Relaxed structures from a DFT study of B on Si's site at the Si core of the basal 90° Shockley partial in SiC (P63mc)

They can include metastable forms and reference structures, such as a clean host or a free molecule. Learned potentials proposed many of the starting structures, and made any amorphous part.

The defect in the dipole's cell (BC448Si447, charge -1), relaxed in r2SCAN:
896
Lattice="19.5527 -20.1928 -1.5565 17.7566 20.1928 1.5522 0 0 12.3107" pbc="T T T"
Si 8.972 -2.388 -0.184
C 8.887 -5.507 -0.063
C 17.598 -17.958 -0.015
Si 19.381 -17.339 -0.01
C 19.464 -15.446 -0.011
Si 15.951 -14.79 -0.016
Si 21.249 -14.823 -0.011
C 15.976 -12.901 -0.013
C 21.287 -12.922 -0.013
Si 14.21 -12.275 -0.014
Si 19.515 -12.288 -0.012
Si 24.855 -12.308 -0.019
C 14.206 -10.401 -0.013
C 19.52 -10.397 -0.011
C 24.864 -10.398 -0.013
Si 12.429 -9.794 -0.016
Si 17.741 -9.767 -0.011
Si 23.081 -9.759 -0.01
Si 28.431 -9.749 -0.014
C 12.409 -7.918 -0.019
C 17.716 -7.875 -0.009
C 23.068 -7.852 -0.007
C 28.436 -7.819 -0.007
Si 8.881 -7.358 -0.036
Si 14.168 -7.284 -0.011
Si 19.485 -7.244 -0.007
Si 24.848 -7.204 -0.006
Si 30.222 -7.172 -0.009
C 14.126 -5.407 -0.007
C 19.428 -5.355 -0.003
C 24.81 -5.303 -0.002
C 30.238 -5.242 -0.005
Si 10.642 -4.889 -0.018
Si 5.406 -4.816 -0.021
Si 15.87 -4.75 -0.003
Si 21.194 -4.712 -0.003
Si 32.064 -4.655 -0.007
Si 26.594 -4.628 0.011
C 10.651 -3.057 -0.007
C 5.489 -2.929 -0.018
C 15.77 -2.858 0.006
C 21.078 -2.819 -0.002
C 32.143 -2.755 -0.005
C 26.508 -2.728 0.035
Si 13.987 -2.254 0.007
Si 3.789 -2.24 0.01
Si 19.265 -2.203 0.003
Si 24.645 -2.139 0.01
Si 30.356 -1.997 0.023
C 13.786 -0.366 0.032
C 19.062 -0.318 0.008
C 24.379 -0.265 0.029
C 36.024 -0.299 -0.009
C 4.057 -0.347 0.07
C 30.769 -0.132 0.083
Si 5.933 0.242 0.122
Si 11.993 0.229 0.074
Si 9.407 0.204 1.204
C 8.07 -3.03 1.364
C 8.971 2.097 1.415
C 20.241 -17.979 1.534
C 22.126 -15.466 1.529
C 16.815 -15.427 1.524
Si 23.924 -14.851 1.522
Si 18.591 -14.807 1.526
C 13.33 -12.884 1.524
C 18.627 -12.911 1.526
C 23.956 -12.939 1.522
Si 16.859 -12.282 1.526
Si 22.18 -12.297 1.526
C 11.55 -10.414 1.524
C 16.86 -10.398 1.527
C 22.189 -10.398 1.528
C 27.539 -10.403 1.523
Si 9.773 -9.814 1.521
Si 15.083 -9.778 1.527
Si 20.406 -9.765 1.53
Si 25.758 -9.752 1.527
C 9.763 -7.947 1.51
C 15.06 -7.894 1.526
C 20.384 -7.867 1.532
C 25.755 -7.833 1.532
Si 11.527 -7.328 1.525
Si 16.82 -7.258 1.531
Si 22.16 -7.232 1.533
Si 27.539 -7.174 1.534
C 6.255 -5.46 1.516
C 11.506 -5.466 1.53
C 16.767 -5.373 1.535
C 22.106 -5.34 1.537
C 27.527 -5.255 1.544
Si 8.027 -4.881 1.458
Si 13.239 -4.788 1.532
Si 18.521 -4.729 1.537
Si 23.88 -4.688 1.538
Si 29.327 -4.573 1.531
C 2.888 -2.873 1.542
C 13.165 -2.897 1.545
C 18.408 -2.836 1.542
C 23.763 -2.796 1.543
C 29.321 -2.622 1.528
Si 6.371 -2.36 1.527
Si 11.395 -2.311 1.528
Si 16.609 -2.218 1.547
Si 21.936 -2.187 1.542
Si 33.117 -2.148 1.525
C 21.707 -0.305 1.541
C 33.423 -0.266 1.519
Si 19.908 0.321 1.546
Si 35.193 0.342 1.533
B 30.391 0.615 1.465
C 19.739 2.214 1.548
C 30.14 2.217 1.527
Si 5.186 2.797 1.545
Si 10.756 2.76 1.517
Si 16.161 2.822 1.55
Si 21.49 2.852 1.547
Si 31.89 2.911 1.527
C 5.254 4.698 1.536
C 10.691 4.663 1.532
C 16.072 4.713 1.545
C 21.406 4.738 1.547
C 31.935 4.792 1.535
Si 7.06 5.311 1.51
Si 12.473 5.321 1.542
Si 17.844 5.353 1.545
Si 23.163 5.381 1.548
Si 28.438 5.448 1.538
C 7.08 7.232 1.528
C 12.445 7.233 1.542
C 17.8 7.25 1.544
C 23.125 7.267 1.545
C 28.43 7.317 1.539
Si 10.656 7.863 1.539
Si 16.015 7.874 1.544
Si 21.349 7.877 1.544
Si 26.655 7.906 1.543
C 10.657 9.783 1.543
C 16.006 9.769 1.545
C 21.331 9.758 1.542
C 26.645 9.77 1.536
Si 14.227 10.413 1.545
Si 19.56 10.393 1.544
Si 24.869 10.375 1.538
C 24.865 12.245 1.534
C 14.246 12.32 1.549
C 19.571 12.284 1.544
Si 16.036 12.936 1.547
Si 21.346 12.895 1.542
C 16.09 14.829 1.55
C 21.387 14.778 1.543
Si 17.887 15.452 1.549
Si 27.411 -2.05 1.574
C 11.156 -0.421 1.595
C 1.35 -0.316 1.551
C 16.394 -0.332 1.564
Si 3.155 0.302 1.568
Si 14.573 0.285 1.587
Si 25.26 0.385 1.568
C 3.36 2.194 1.551
C 14.387 2.179 1.553
C 25.003 2.265 1.561
Si 26.71 2.956 1.564
C 26.68 4.826 1.557
C 18.004 17.347 1.555
Si 16.254 18 1.552
C 27.127 -0.18 1.665
C 6.746 -0.524 1.759
C 8.278 -0.528 2.472
C 30.756 -0.141 2.849
Si 8.807 -2.36 2.907
Si 8.881 -7.345 3.044
C 8.876 -5.483 3.02
Si 30.356 -2.022 3.012
Si 32.559 0.387 3.021
Si 7.945 2.721 2.973
C 7.959 4.644 3.027
C 17.579 -17.961 3.063
Si 19.37 -17.341 3.068
C 19.457 -15.448 3.066
Si 15.951 -14.785 3.064
Si 21.244 -14.824 3.066
C 15.979 -12.899 3.065
C 21.284 -12.922 3.065
Si 14.209 -12.281 3.065
Si 19.512 -12.29 3.066
Si 24.856 -12.311 3.059
C 14.207 -10.406 3.065
C 19.519 -10.398 3.068
C 24.866 -10.4 3.065
Si 12.431 -9.799 3.062
Si 17.74 -9.769 3.068
Si 23.081 -9.761 3.068
Si 28.431 -9.749 3.064
C 12.416 -7.929 3.059
C 17.715 -7.876 3.07
C 23.067 -7.854 3.072
C 28.435 -7.819 3.072
Si 14.17 -7.286 3.064
Si 19.483 -7.245 3.072
Si 24.847 -7.206 3.072
Si 30.221 -7.173 3.068
C 14.129 -5.408 3.066
C 19.426 -5.357 3.076
C 24.808 -5.307 3.078
C 30.236 -5.244 3.068
Si 5.407 -4.822 3.065
Si 10.615 -4.834 3.05
Si 15.87 -4.748 3.074
Si 21.191 -4.714 3.077
Si 32.063 -4.658 3.067
Si 26.591 -4.631 3.085
C 5.495 -2.943 3.074
C 10.574 -2.938 3.058
C 15.767 -2.854 3.083
C 21.071 -2.823 3.081
C 32.14 -2.758 3.061
C 26.5 -2.731 3.103
Si 3.784 -2.25 3.081
Si 13.978 -2.248 3.089
Si 19.26 -2.203 3.082
Si 24.634 -2.15 3.083
C 3.975 -0.351 3.111
C 13.7 -0.365 3.144
C 19.05 -0.318 3.079
C 24.352 -0.276 3.066
C 36.021 -0.298 3.084
Si 5.768 0.239 3.147
Si 0.514 0.322 3.098
Si 17.252 0.31 3.09
Si 22.547 0.339 3.074
C 6.073 2.131 3.068
C 11.666 2.122 3.088
C 17.077 2.204 3.086
C 22.375 2.232 3.085
C 32.726 2.273 3.067
C 27.555 2.388 3.126
Si 2.493 2.83 3.093
Si 13.458 2.785 3.093
Si 18.835 2.839 3.083
Si 24.115 2.879 3.09
Si 34.496 2.877 3.073
Si 29.308 2.963 3.06
C 13.381 4.685 3.083
C 18.747 4.727 3.083
C 24.049 4.764 3.087
C 29.317 4.83 3.063
Si 9.762 5.284 3.067
Si 15.162 5.338 3.085
Si 20.51 5.365 3.083
Si 25.798 5.423 3.089
Si 31.076 5.432 3.073
C 9.761 7.214 3.076
C 15.123 7.243 3.084
C 20.466 7.256 3.082
C 25.774 7.296 3.083
Si 7.98 7.869 3.07
Si 13.334 7.869 3.083
Si 18.687 7.875 3.083
Si 24.001 7.89 3.081
Si 29.313 7.912 3.077
C 13.329 9.777 3.084
C 18.672 9.764 3.082
C 23.985 9.761 3.078
Si 11.55 10.436 3.082
Si 16.899 10.402 3.083
Si 22.213 10.383 3.08
C 16.916 12.301 3.085
C 22.216 12.265 3.08
C 11.561 12.364 3.085
Si 18.698 12.918 3.084
Si 23.989 12.862 3.073
Si 13.359 12.972 3.085
C 18.751 14.807 3.087
C 13.4 14.873 3.087
Si 20.536 15.425 3.085
Si 15.214 15.478 3.087
C 15.327 17.372 3.09
Si 18.91 17.98 3.095
Si 11.823 0.221 3.19
Si 27.768 0.546 3.342
Si 8.341 0.213 4.295
Si 29.925 0.537 4.386
C 8.057 -3.009 4.497
C 8.8 2.082 4.504
C 20.233 -17.979 4.606
C 22.123 -15.465 4.603
C 16.808 -15.434 4.603
Si 18.585 -14.811 4.605
Si 23.922 -14.85 4.597
C 13.326 -12.893 4.603
C 18.625 -12.914 4.605
C 23.955 -12.939 4.598
Si 16.857 -12.284 4.605
Si 22.179 -12.297 4.603
C 11.55 -10.416 4.6
C 16.859 -10.399 4.606
C 22.189 -10.398 4.607
C 27.539 -10.405 4.6
Si 9.773 -9.815 4.595
Si 15.083 -9.777 4.604
Si 20.406 -9.764 4.607
Si 25.759 -9.752 4.605
C 9.764 -7.95 4.582
C 15.059 -7.892 4.605
C 20.385 -7.865 4.61
C 25.756 -7.831 4.611
Si 11.526 -7.326 4.589
Si 16.82 -7.258 4.608
Si 22.161 -7.23 4.611
Si 27.539 -7.171 4.615
C 6.255 -5.467 4.597
C 11.505 -5.46 4.583
C 16.766 -5.372 4.613
C 22.11 -5.336 4.617
C 27.525 -5.243 4.626
Si 8.019 -4.872 4.556
Si 13.245 -4.799 4.606
Si 18.52 -4.728 4.616
Si 23.885 -4.683 4.62
Si 29.325 -4.573 4.6
C 2.889 -2.867 4.622
C 13.18 -2.918 4.617
C 18.406 -2.835 4.621
C 23.774 -2.79 4.629
C 29.317 -2.591 4.588
Si 11.414 -2.365 4.629
Si 6.375 -2.301 4.609
Si 16.609 -2.218 4.623
Si 21.932 -2.181 4.621
Si 33.101 -2.159 4.598
C 1.365 -0.317 4.645
C 16.407 -0.331 4.63
C 21.676 -0.301 4.603
C 33.336 -0.269 4.589
Si 14.598 0.288 4.645
Si 19.889 0.322 4.615
Si 35.149 0.342 4.609
Si 25.096 0.365 4.634
C 3.373 2.188 4.635
C 14.402 2.182 4.627
C 19.728 2.216 4.621
C 24.971 2.267 4.639
C 30.132 2.375 4.606
Si 10.687 2.687 4.601
Si 5.206 2.782 4.629
Si 16.168 2.825 4.625
Si 21.477 2.855 4.618
Si 31.887 2.928 4.608
C 10.659 4.623 4.612
C 5.261 4.687 4.616
C 16.077 4.715 4.623
C 21.402 4.742 4.62
C 26.671 4.825 4.636
C 31.942 4.804 4.613
Si 7.067 5.297 4.589
Si 12.456 5.301 4.619
Si 17.847 5.355 4.623
Si 23.155 5.394 4.617
Si 28.437 5.428 4.616
C 7.083 7.224 4.605
C 12.437 7.222 4.62
C 17.802 7.251 4.622
C 23.121 7.274 4.617
C 28.432 7.303 4.615
Si 10.654 7.864 4.615
Si 16.016 7.874 4.622
Si 21.346 7.88 4.62
Si 26.656 7.902 4.618
C 10.656 9.783 4.618
C 16.006 9.77 4.622
C 21.329 9.76 4.62
C 26.645 9.766 4.612
Si 14.228 10.415 4.621
Si 19.558 10.393 4.621
Si 24.87 10.376 4.615
C 24.866 12.248 4.611
C 14.246 12.323 4.622
C 19.57 12.284 4.623
Si 16.036 12.938 4.623
Si 21.345 12.894 4.62
C 16.09 14.831 4.625
C 21.386 14.776 4.622
Si 17.887 15.453 4.626
C 18.003 17.35 4.633
Si 16.251 18.001 4.629
Si 27.352 -2.055 4.661
C 6.596 -0.404 4.689
Si 3.182 0.297 4.669
Si 26.686 2.962 4.654
C 11.027 -0.534 4.84
C 26.869 -0.225 4.783
C 9.484 -0.555 5.515
Si 8.973 -2.388 5.972
C 30.626 -0.206 6.04
C 17.579 -17.963 6.138
Si 19.37 -17.343 6.144
C 19.459 -15.45 6.143
Si 15.941 -14.797 6.142
Si 21.246 -14.826 6.144
C 15.973 -12.906 6.142
C 21.285 -12.923 6.143
Si 14.207 -12.279 6.141
Si 19.513 -12.29 6.144
Si 24.855 -12.309 6.137
C 14.204 -10.403 6.141
C 19.519 -10.398 6.145
C 24.865 -10.399 6.143
Si 12.428 -9.795 6.139
Si 17.741 -9.768 6.145
Si 23.082 -9.758 6.145
Si 28.432 -9.753 6.14
C 12.409 -7.919 6.136
C 17.716 -7.875 6.147
C 23.071 -7.849 6.149
C 28.438 -7.827 6.147
Si 8.881 -7.359 6.119
Si 14.168 -7.285 6.144
Si 19.484 -7.244 6.149
Si 30.226 -7.188 6.136
C 8.887 -5.508 6.093
C 14.126 -5.406 6.149
C 30.248 -5.271 6.129
Si 10.642 -4.89 6.137
Si 5.406 -4.816 6.134
Si 32.069 -4.673 6.141
C 10.651 -3.057 6.149
C 5.489 -2.929 6.137
C 32.15 -2.772 6.134
Si 30.358 -2.09 6.116
C 24.22 -0.274 6.138
C 35.997 -0.299 6.147
Si 22.483 0.342 6.15
Si 32.474 0.377 6.113
C 11.693 2.123 6.145
C 32.698 2.26 6.147
Si 7.957 2.724 6.092
C 7.962 4.647 6.127
Si 9.763 5.287 6.146
Si 7.98 7.868 6.147
Si 24.853 -7.2 6.151
C 19.427 -5.355 6.154
C 24.82 -5.293 6.159
Si 15.87 -4.749 6.153
Si 21.191 -4.711 6.156
Si 26.609 -4.616 6.184
C 15.771 -2.857 6.162
C 21.07 -2.817 6.161
C 26.548 -2.686 6.238
Si 13.988 -2.254 6.163
Si 3.788 -2.24 6.166
Si 19.258 -2.2 6.161
Si 24.628 -2.125 6.182
C 13.788 -0.365 6.188
C 4.059 -0.348 6.227
C 19.049 -0.315 6.166
Si 11.994 0.23 6.23
Si 0.492 0.323 6.166
Si 17.242 0.31 6.174
C 6.104 2.14 6.184
C 17.073 2.204 6.168
C 22.351 2.239 6.157
C 27.516 2.355 6.211
Si 2.487 2.832 6.167
Si 13.471 2.797 6.157
Si 18.834 2.838 6.164
Si 24.075 2.922 6.155
Si 29.27 2.934 6.166
Si 34.479 2.867 6.154
C 13.386 4.691 6.158
C 18.748 4.726 6.162
C 24.036 4.794 6.155
C 29.3 4.812 6.16
Si 15.166 5.341 6.16
Si 20.511 5.365 6.162
Si 25.791 5.437 6.167
Si 31.066 5.419 6.155
C 9.762 7.216 6.153
C 15.126 7.244 6.16
C 20.468 7.256 6.16
C 25.773 7.305 6.158
Si 13.336 7.868 6.157
Si 18.688 7.875 6.161
Si 23.998 7.892 6.158
Si 29.312 7.911 6.154
C 13.331 9.775 6.158
C 18.672 9.764 6.161
C 23.984 9.762 6.155
Si 11.552 10.431 6.157
Si 16.898 10.402 6.161
Si 22.212 10.383 6.158
C 16.915 12.301 6.162
C 22.216 12.265 6.158
C 11.565 12.353 6.157
Si 18.697 12.919 6.162
Si 23.99 12.859 6.152
Si 13.36 12.967 6.16
C 18.75 14.809 6.164
C 13.402 14.868 6.159
Si 20.536 15.428 6.163
Si 15.212 15.478 6.162
C 15.317 17.376 6.162
Si 18.91 17.981 6.175
Si 5.934 0.242 6.279
Si 27.164 0.538 6.49
Si 9.408 0.204 7.359
C 8.071 -3.031 7.519
Si 8.027 -4.881 7.613
Si 25.084 0.525 7.583
C 8.972 2.097 7.57
C 20.238 -17.98 7.685
C 22.125 -15.467 7.683
C 16.812 -15.432 7.679
Si 23.923 -14.851 7.677
Si 18.587 -14.81 7.681
C 13.33 -12.884 7.681
C 18.626 -12.913 7.682
C 23.956 -12.94 7.677
Si 16.858 -12.283 7.68
Si 22.18 -12.297 7.681
C 11.55 -10.413 7.679
C 16.859 -10.399 7.682
C 22.19 -10.397 7.684
C 27.54 -10.405 7.679
Si 9.773 -9.813 7.676
Si 15.083 -9.778 7.681
Si 20.407 -9.764 7.684
Si 25.759 -9.753 7.682
C 9.763 -7.947 7.666
C 15.06 -7.894 7.681
C 20.386 -7.865 7.687
C 25.758 -7.833 7.688
Si 11.527 -7.329 7.681
Si 16.82 -7.258 7.686
Si 22.162 -7.228 7.689
Si 27.545 -7.181 7.689
C 6.255 -5.46 7.671
C 11.506 -5.466 7.685
C 16.767 -5.372 7.691
C 22.11 -5.335 7.693
C 27.55 -5.266 7.699
Si 13.239 -4.788 7.687
Si 18.521 -4.727 7.694
Si 23.884 -4.679 7.697
Si 29.376 -4.639 7.689
C 2.885 -2.872 7.696
C 13.166 -2.896 7.7
C 18.406 -2.834 7.701
C 23.763 -2.789 7.704
C 29.447 -2.748 7.688
Si 6.372 -2.361 7.682
Si 11.395 -2.312 7.684
Si 16.608 -2.217 7.705
Si 21.932 -2.178 7.701
Si 33.099 -2.161 7.683
Si 27.649 -2.088 7.744
C 1.344 -0.317 7.703
C 16.396 -0.33 7.725
C 21.683 -0.297 7.705
C 33.333 -0.27 7.658
Si 3.152 0.301 7.721
Si 14.575 0.286 7.745
Si 19.895 0.324 7.708
Si 35.143 0.339 7.68
Si 29.928 0.39 7.687
C 3.358 2.193 7.705
C 14.388 2.18 7.71
C 19.731 2.217 7.704
C 30.089 2.283 7.703
C 24.914 2.38 7.706
Si 5.186 2.796 7.699
Si 10.757 2.76 7.673
Si 16.162 2.822 7.707
Si 21.479 2.857 7.703
Si 31.858 2.891 7.696
Si 26.663 2.997 7.739
C 5.253 4.697 7.691
C 10.692 4.663 7.688
C 16.074 4.713 7.702
C 21.404 4.743 7.703
C 31.926 4.779 7.694
C 26.669 4.852 7.713
Si 7.06 5.31 7.665
Si 12.474 5.321 7.697
Si 17.847 5.353 7.702
Si 23.157 5.394 7.705
Si 28.433 5.449 7.697
C 7.08 7.232 7.683
C 12.446 7.233 7.697
C 17.801 7.25 7.7
C 23.123 7.276 7.7
C 28.43 7.318 7.693
Si 10.657 7.863 7.694
Si 16.016 7.873 7.7
Si 21.347 7.88 7.7
Si 26.655 7.908 7.696
C 10.658 9.782 7.697
C 16.005 9.769 7.7
C 21.329 9.76 7.698
C 26.645 9.772 7.69
Si 14.227 10.413 7.699
Si 19.559 10.394 7.699
Si 24.868 10.375 7.694
C 24.864 12.244 7.69
C 14.244 12.321 7.699
C 19.57 12.285 7.7
Si 16.034 12.937 7.701
Si 21.345 12.895 7.697
C 16.086 14.832 7.702
C 21.387 14.778 7.698
Si 17.884 15.453 7.703
C 17.996 17.35 7.708
Si 16.242 18 7.704
C 11.157 -0.42 7.75
C 28.157 -0.245 7.82
C 6.747 -0.525 7.914
C 8.279 -0.528 8.627
Si 8.807 -2.36 9.062
Si 7.945 2.721 9.128
C 17.589 -17.96 9.215
Si 19.374 -17.34 9.221
C 19.46 -15.447 9.22
Si 15.954 -14.783 9.219
Si 21.246 -14.823 9.22
C 15.981 -12.896 9.22
C 21.285 -12.921 9.22
Si 14.212 -12.277 9.219
Si 19.513 -12.288 9.22
Si 24.857 -12.311 9.214
C 14.208 -10.403 9.22
C 19.519 -10.397 9.222
C 24.866 -10.4 9.22
Si 12.431 -9.798 9.218
Si 17.74 -9.768 9.222
Si 23.083 -9.758 9.223
Si 28.432 -9.752 9.22
C 12.416 -7.928 9.214
C 17.716 -7.875 9.224
C 23.072 -7.849 9.226
C 28.438 -7.826 9.229
Si 8.881 -7.345 9.2
Si 14.17 -7.286 9.219
Si 19.484 -7.244 9.226
Si 24.854 -7.199 9.227
Si 30.227 -7.186 9.234
C 8.876 -5.483 9.176
C 14.129 -5.407 9.222
C 19.428 -5.355 9.231
C 24.824 -5.293 9.229
C 30.252 -5.27 9.245
Si 5.407 -4.822 9.22
Si 10.615 -4.834 9.206
Si 15.87 -4.747 9.23
Si 21.193 -4.71 9.233
Si 32.077 -4.679 9.231
Si 26.614 -4.616 9.225
C 5.494 -2.943 9.228
C 10.574 -2.938 9.213
C 15.766 -2.854 9.24
C 21.073 -2.818 9.239
C 32.172 -2.79 9.237
C 26.562 -2.694 9.217
Si 3.783 -2.25 9.235
Si 13.978 -2.248 9.245
Si 19.263 -2.201 9.241
Si 24.674 -2.118 9.209
Si 30.4 -2.08 9.24
C 19.061 -0.316 9.25
C 36.003 -0.299 9.223
C 24.389 -0.242 9.18
C 30.777 -0.231 9.237
Si 0.503 0.321 9.244
Si 22.565 0.35 9.22
Si 32.527 0.365 9.227
C 6.073 2.131 9.223
C 11.666 2.122 9.244
C 17.08 2.204 9.245
C 22.364 2.239 9.244
C 32.714 2.257 9.229
Si 2.491 2.829 9.246
Si 13.458 2.785 9.249
Si 18.839 2.839 9.244
Si 34.486 2.869 9.23
Si 29.282 2.977 9.246
C 7.959 4.644 9.182
C 13.381 4.685 9.239
C 18.75 4.727 9.242
C 29.309 4.843 9.23
Si 9.763 5.284 9.222
Si 15.163 5.338 9.241
Si 20.513 5.365 9.243
Si 31.074 5.43 9.234
C 9.761 7.214 9.232
C 15.124 7.242 9.239
C 20.468 7.256 9.24
C 25.773 7.31 9.239
Si 7.98 7.868 9.226
Si 13.335 7.868 9.238
Si 18.688 7.875 9.239
Si 23.998 7.893 9.24
Si 29.313 7.913 9.233
C 13.331 9.776 9.239
C 18.672 9.764 9.238
C 23.983 9.763 9.235
Si 11.551 10.432 9.237
Si 16.898 10.402 9.239
Si 22.212 10.384 9.236
C 16.914 12.301 9.239
C 22.215 12.266 9.235
C 11.562 12.358 9.241
Si 18.696 12.919 9.239
Si 23.989 12.862 9.228
Si 13.36 12.965 9.239
C 18.748 14.809 9.241
C 13.402 14.863 9.24
Si 20.534 15.426 9.24
Si 15.211 15.477 9.242
C 15.317 17.374 9.243
Si 18.905 17.98 9.249
C 3.974 -0.351 9.264
C 13.7 -0.365 9.3
Si 5.767 0.239 9.301
Si 11.823 0.221 9.346
Si 17.258 0.31 9.254
C 27.525 2.395 9.268
Si 24.086 2.92 9.26
C 24.04 4.794 9.254
Si 25.793 5.442 9.252
Si 27.856 0.566 9.491
Si 8.341 0.213 10.45
C 9.764 -7.949 10.739
Si 11.526 -7.326 10.744
C 11.504 -5.46 10.739
Si 8.018 -4.871 10.712
C 8.056 -3.009 10.652
C 8.799 2.082 10.659
Si 7.067 5.297 10.744
C 20.24 -17.977 10.76
C 22.125 -15.464 10.758
C 16.819 -15.426 10.758
Si 18.593 -14.806 10.76
Si 23.923 -14.849 10.752
C 13.331 -12.882 10.758
C 18.628 -12.911 10.76
C 23.956 -12.938 10.753
Si 16.86 -12.281 10.76
Si 22.18 -12.296 10.758
C 11.551 -10.413 10.757
C 16.86 -10.397 10.761
C 22.19 -10.397 10.76
C 27.539 -10.405 10.756
Si 9.774 -9.814 10.752
Si 15.083 -9.776 10.759
Si 20.407 -9.763 10.762
Si 25.76 -9.751 10.76
C 15.059 -7.891 10.76
C 20.387 -7.863 10.764
C 25.757 -7.83 10.765
Si 16.82 -7.258 10.763
Si 22.164 -7.227 10.766
Si 27.542 -7.169 10.766
C 6.255 -5.466 10.752
C 16.766 -5.373 10.768
C 22.115 -5.332 10.769
C 27.53 -5.241 10.774
Si 13.245 -4.799 10.761
Si 18.521 -4.729 10.771
Si 23.893 -4.674 10.766
Si 29.331 -4.564 10.774
C 2.889 -2.867 10.776
C 13.179 -2.918 10.772
C 18.406 -2.837 10.777
C 23.794 -2.774 10.761
C 29.331 -2.578 10.778
Si 11.413 -2.365 10.784
Si 6.375 -2.301 10.764
Si 16.61 -2.219 10.779
Si 21.953 -2.18 10.771
Si 33.115 -2.16 10.77
Si 27.372 -2.048 10.803
C 6.595 -0.404 10.843
C 1.363 -0.317 10.793
C 16.408 -0.332 10.787
C 21.742 -0.297 10.777
C 33.379 -0.275 10.757
C 26.875 -0.236 10.822
Si 3.181 0.297 10.82
Si 14.599 0.287 10.801
Si 19.922 0.323 10.783
Si 35.167 0.341 10.767
Si 25.16 0.386 10.768
Si 29.869 0.544 10.815
C 3.373 2.188 10.788
C 14.403 2.182 10.783
C 19.738 2.215 10.785
C 24.978 2.277 10.782
C 30.148 2.397 10.774
Si 10.687 2.687 10.756
Si 5.206 2.782 10.783
Si 16.169 2.825 10.782
Si 21.488 2.851 10.787
Si 31.894 2.929 10.77
Si 26.687 2.978 10.808
C 10.659 4.623 10.767
C 5.261 4.687 10.771
C 16.077 4.715 10.779
C 21.406 4.739 10.784
C 26.672 4.84 10.787
C 31.949 4.809 10.77
Si 12.456 5.301 10.774
Si 17.848 5.355 10.779
Si 23.159 5.393 10.791
Si 28.439 5.439 10.781
C 7.083 7.224 10.761
C 12.438 7.222 10.775
C 17.802 7.251 10.778
C 23.122 7.274 10.782
C 28.432 7.312 10.774
Si 10.655 7.863 10.772
Si 16.017 7.874 10.777
Si 21.347 7.88 10.779
Si 26.656 7.905 10.777
C 10.658 9.783 10.776
C 16.006 9.77 10.777
C 21.329 9.76 10.776
C 26.645 9.769 10.769
Si 14.228 10.415 10.778
Si 19.558 10.393 10.777
Si 24.87 10.377 10.771
C 24.866 12.249 10.767
C 14.245 12.322 10.78
C 19.569 12.284 10.777
Si 16.035 12.937 10.779
Si 21.344 12.894 10.775
C 16.087 14.831 10.781
C 21.386 14.776 10.776
Si 17.885 15.453 10.782
C 17.998 17.351 10.787
Si 16.244 18 10.785
C 11.025 -0.534 10.995
C 9.483 -0.555 11.67
Si 7.956 2.724 12.247
Si 0.506 0.324 12.32
Si 17.249 0.309 12.328
Si 22.575 0.341 12.332
Si 32.57 0.38 12.3
Si 27.81 0.516 12.3
C 6.103 2.14 12.339
C 11.693 2.123 12.3
C 17.076 2.203 12.324
C 22.382 2.232 12.326
C 32.737 2.271 12.304
C 27.548 2.392 12.333
Si 2.491 2.834 12.321
Si 13.47 2.797 12.312
Si 18.838 2.836 12.322
Si 24.123 2.878 12.329
Si 29.303 2.949 12.317
Si 34.502 2.877 12.308
C 7.962 4.647 12.282
C 13.386 4.691 12.314
C 18.748 4.725 12.319
C 24.052 4.765 12.325
C 29.317 4.829 12.324
Si 9.763 5.288 12.301
Si 15.165 5.341 12.315
Si 20.512 5.363 12.32
Si 25.8 5.427 12.328
Si 31.075 5.432 12.308
C 9.762 7.216 12.309
C 15.125 7.244 12.315
C 20.467 7.255 12.317
C 25.774 7.3 12.318
Si 7.98 7.869 12.303
Si 13.335 7.868 12.313
Si 18.687 7.875 12.317
Si 24.001 7.891 12.317
Si 29.314 7.915 12.311
C 13.331 9.775 12.315
C 18.672 9.763 12.316
C 23.985 9.762 12.312
Si 11.552 10.431 12.317
Si 16.898 10.402 12.316
Si 22.213 10.383 12.314
C 16.915 12.301 12.318
C 22.216 12.265 12.313
C 11.565 12.353 12.325
Si 18.697 12.918 12.317
Si 23.99 12.86 12.308
Si 13.361 12.966 12.323
C 18.749 14.809 12.319
C 13.405 14.863 12.328
Si 20.536 15.428 12.318
Si 15.215 15.476 12.324
C 15.327 17.371 12.327
Si 18.91 17.98 12.329
